Relaxed structures: Pnnm RuAs2(001) on Fm-3m HfO2(111)

2 cells of RuAs2(001) on 6 of HfO2(111), with [010] along [1-21]; the film is strained by −0.4% and −1.6% in the plane and +0.6% along its normal. The learned potential PET-MAD placed the film on the substrate, for up to three pairs of terminations. DFT then relaxed up to 6 Å on each side of the interface, with the rest of the substrate held and the rest of the film rigid, and the same atoms of each slab alone.

The interface (60 As, 42 Hf, 84 O and 30 Ru atoms), relaxed in r2SCAN+rVV10:
216
Lattice="0 6.1702 0 -10.6871 0 0 0 0 56" pbc="T T F"
O -10.685 2.056 6.954
O -7.123 2.056 6.954
O -3.56 2.056 6.954
O -8.904 5.141 6.954
O -5.342 5.141 6.954
O -1.779 5.141 6.954
Hf -8.909 3.079 7.752
Hf -5.346 3.079 7.752
Hf -1.784 3.079 7.752
Hf -7.128 6.164 7.752
Hf -3.565 6.164 7.752
Hf -0.003 6.164 7.752
O -8.905 1.027 8.485
O -5.343 1.027 8.485
O -1.78 1.027 8.485
O -7.124 4.112 8.485
O -3.561 4.112 8.485
O 0.001 4.112 8.485
O -8.906 3.083 9.886
O -5.343 3.083 9.886
O -1.781 3.083 9.886
O -7.125 6.168 9.886
O -3.562 6.168 9.886
O 0 6.168 9.886
Hf -8.912 1.026 10.629
Hf -5.35 1.026 10.629
Hf -1.787 1.026 10.629
Hf -7.131 4.111 10.629
Hf -3.568 4.111 10.629
Hf -0.006 4.111 10.629
O -7.125 2.055 11.356
O -3.563 2.055 11.356
O 0 2.055 11.356
O -8.906 5.14 11.356
O -5.344 5.14 11.356
O -1.782 5.14 11.356
O -8.906 1.028 12.824
O -5.343 1.028 12.824
O -1.781 1.028 12.824
O -7.125 4.114 12.824
O -3.562 4.114 12.824
O 0 4.114 12.824
Hf -7.125 2.057 13.551
Hf -3.562 2.057 13.551
Hf 0 2.057 13.551
Hf -8.906 5.142 13.551
Hf -5.343 5.142 13.551
Hf -1.781 5.142 13.551
O -7.125 0 14.278
O -3.562 0 14.278
O 0 0 14.278
O -8.906 3.085 14.278
O -5.343 3.085 14.278
O -1.781 3.085 14.278
O -7.125 2.057 15.732
O -3.562 2.057 15.732
O 0 2.057 15.732
O -8.906 5.142 15.732
O -5.343 5.142 15.732
O -1.781 5.142 15.732
Hf -7.125 0 16.459
Hf -3.562 0 16.459
Hf 0 0 16.459
Hf -8.906 3.085 16.459
Hf -5.343 3.085 16.459
Hf -1.781 3.085 16.459
O -8.906 1.028 17.187
O -5.343 1.028 17.187
O -1.781 1.028 17.187
O -7.125 4.114 17.187
O -3.562 4.114 17.187
O 0 4.114 17.187
O -7.125 0 18.641
O -3.562 0 18.641
O 0 0 18.641
O -8.906 3.085 18.641
O -5.343 3.085 18.641
O -1.781 3.085 18.641
Hf -8.906 1.028 19.368
Hf -5.343 1.028 19.368
Hf -1.781 1.028 19.368
Hf -7.125 4.114 19.368
Hf -3.562 4.114 19.368
Hf 0 4.114 19.368
O -7.125 2.057 20.095
O -3.562 2.057 20.095
O 0 2.057 20.095
O -8.906 5.142 20.095
O -5.343 5.142 20.095
O -1.781 5.142 20.095
O -1.793 1.028 21.538
O -7.199 4.152 21.538
O -5.351 0.974 21.551
O -8.884 1.059 21.592
O -3.466 4.149 21.571
O -0.022 4.073 21.578
Hf -1.758 5.183 22.239
Hf -10.665 2.024 22.317
Hf -7.075 2.099 22.304
Hf -3.616 2.087 22.299
Hf -5.357 5.111 22.261
Hf -8.93 5.168 22.297
O -5.338 3.119 22.698
O -0.026 6.168 22.945
O -3.559 0.045 23.063
O -1.762 2.964 23.141
O -8.899 3.156 23.111
O -7.116 6.13 23.063
O -6.937 2.1 24.414
O -1.759 5.113 24.418
O -3.806 2.157 24.5
O -5.307 5.029 24.477
O -10.54 1.905 24.559
O -8.998 5.31 24.553
Hf -3.585 0.018 25.114
Hf -7.099 6.152 25.133
Hf -1.789 3.036 25.183
Hf -8.83 3.106 25.22
Hf -0.153 6.098 25.222
Hf -5.34 3.183 25.569
O -1.937 1.065 25.806
O -0.028 3.991 26.017
O -7.205 4.187 25.963
O -3.383 4.229 26.03
O -5.381 0.857 26.134
O -8.403 1.252 26.189
As -10.591 0.133 27.969
As -8.757 1.711 28.044
Ru -9.678 4.029 28.019
Ru -4.254 3.952 28.001
As -5.196 0.08 28.06
As -3.36 1.773 28.286
As -6.068 3.181 29.321
As -7.909 4.832 29.433
As -2.497 4.87 29.429
Ru -6.964 0.918 29.517
As -0.667 3.231 29.489
Ru -1.573 0.949 29.585
As -10.505 0.118 31.03
As -5.195 0.102 31.013
As -8.701 1.769 31.028
Ru -9.595 4.029 31.023
Ru -4.285 4.038 30.996
As -3.396 1.782 31.058
Ru -6.937 0.947 32.507
Ru -1.612 0.954 32.516
As -6.031 3.214 32.478
As -0.694 3.215 32.505
As -7.845 4.857 32.511
As -2.527 4.86 32.484
As -10.523 0.126 34.017
As -5.179 0.126 34.017
As -8.701 1.779 34.016
As -3.358 1.779 34.016
Ru -9.617 4.033 34.017
Ru -4.274 4.033 34.017
Ru -6.942 0.949 35.521
Ru -1.598 0.949 35.521
As -6.033 3.204 35.521
As -0.689 3.204 35.521
As -7.854 4.857 35.522
As -2.511 4.857 35.522
As -10.523 0.126 37.027
As -5.179 0.126 37.027
As -8.701 1.779 37.026
As -3.358 1.779 37.026
Ru -9.617 4.033 37.027
Ru -4.274 4.033 37.027
Ru -6.942 0.949 38.531
Ru -1.598 0.949 38.531
As -6.033 3.204 38.531
As -0.689 3.204 38.531
As -7.854 4.857 38.532
As -2.511 4.857 38.532
As -10.523 0.126 40.037
As -5.179 0.126 40.037
As -8.701 1.779 40.036
As -3.358 1.779 40.036
Ru -9.617 4.033 40.038
Ru -4.274 4.033 40.038
Ru -6.942 0.949 41.542
Ru -1.598 0.949 41.542
As -6.033 3.204 41.541
As -0.689 3.204 41.541
As -7.854 4.857 41.543
As -2.511 4.857 41.543
As -10.523 0.126 43.048
As -5.179 0.126 43.048
As -8.701 1.779 43.047
As -3.358 1.779 43.047
Ru -9.617 4.033 43.048
Ru -4.274 4.033 43.048
Ru -6.941 0.951 44.552
Ru -1.597 0.951 44.552
As -6.029 3.208 44.554
As -0.685 3.208 44.554
As -7.856 4.859 44.553
As -2.512 4.859 44.553
Ru -9.614 4.035 46.034
Ru -4.271 4.035 46.034
As -10.518 0.119 46.055
As -5.174 0.119 46.055
As -8.705 1.784 46.055
As -3.362 1.784 46.055
Ru -6.938 0.949 47.534
Ru -1.595 0.949 47.534
As -6.032 3.21 47.585
As -0.688 3.21 47.585
As -7.851 4.859 47.586
As -2.508 4.859 47.586
Ru -9.616 4.037 48.9
Ru -4.273 4.037 48.9
As -10.492 0.102 49.037
As -5.149 0.102 49.037
As -8.737 1.8 49.036
As -3.393 1.8 49.036

The strained slab of Pnnm RuAs2(001) alone (60 As and 30 Ru atoms), relaxed in r2SCAN+rVV10:
90
Lattice="0 6.1702 0 -10.6871 0 0 0 0 34.56" pbc="T T F"
As -10.457 0.222 6.756
As -5.113 0.222 6.756
As -8.691 1.944 6.755
As -3.348 1.943 6.755
Ru -9.574 4.168 6.847
Ru -4.231 4.168 6.847
As -5.965 3.335 8.216
As -0.621 3.335 8.216
As -7.841 5 8.217
As -2.497 5 8.217
Ru -6.903 1.083 8.26
Ru -1.559 1.083 8.26
As -5.144 0.258 9.75
As -8.663 1.906 9.749
As -3.319 1.906 9.749
As -10.487 0.258 9.75
Ru -9.575 4.167 9.773
Ru -4.231 4.167 9.773
Ru -6.904 1.082 11.259
Ru -1.56 1.082 11.259
As -5.995 3.339 11.258
As -0.651 3.339 11.258
As -7.814 4.994 11.261
As -2.47 4.994 11.261
As -10.484 0.257 12.764
As -5.141 0.257 12.764
As -8.662 1.91 12.763
As -3.319 1.91 12.763
Ru -9.578 4.165 12.764
Ru -4.235 4.165 12.764
Ru -6.903 1.08 14.268
Ru -1.559 1.08 14.268
As -5.994 3.336 14.268
As -0.65 3.336 14.268
As -7.815 4.989 14.269
As -2.472 4.989 14.269
As -10.484 0.257 15.775
As -5.141 0.257 15.775
As -8.662 1.91 15.774
As -3.319 1.91 15.774
Ru -9.578 4.165 15.775
Ru -4.235 4.165 15.775
Ru -6.903 1.08 17.279
Ru -1.559 1.08 17.279
As -5.994 3.336 17.279
As -0.65 3.336 17.279
As -7.815 4.989 17.28
As -2.472 4.989 17.28
As -10.484 0.257 18.785
As -5.141 0.257 18.785
As -8.662 1.91 18.784
As -3.319 1.91 18.784
Ru -9.578 4.165 18.785
Ru -4.235 4.165 18.785
Ru -6.903 1.08 20.289
Ru -1.559 1.08 20.289
As -5.994 3.336 20.289
As -0.65 3.336 20.289
As -7.815 4.989 20.29
As -2.472 4.989 20.29
As -10.484 0.257 21.795
As -5.141 0.257 21.795
As -8.662 1.91 21.794
As -3.319 1.91 21.794
Ru -9.578 4.165 21.796
Ru -4.235 4.165 21.796
Ru -6.902 1.082 23.299
Ru -1.558 1.082 23.299
As -5.99 3.339 23.301
As -0.647 3.339 23.301
As -7.817 4.99 23.3
As -2.473 4.99 23.3
As -10.479 0.251 24.802
As -5.135 0.251 24.802
As -8.666 1.915 24.803
As -3.323 1.915 24.803
Ru -9.575 4.166 24.781
Ru -4.232 4.166 24.781
Ru -6.899 1.081 26.281
Ru -1.556 1.081 26.281
As -5.993 3.341 26.332
As -0.649 3.341 26.332
As -7.812 4.991 26.333
As -2.469 4.991 26.333
Ru -9.577 4.168 27.647
Ru -4.234 4.168 27.647
As -10.453 0.233 27.785
As -5.11 0.233 27.785
As -8.698 1.931 27.783
As -3.354 1.931 27.783
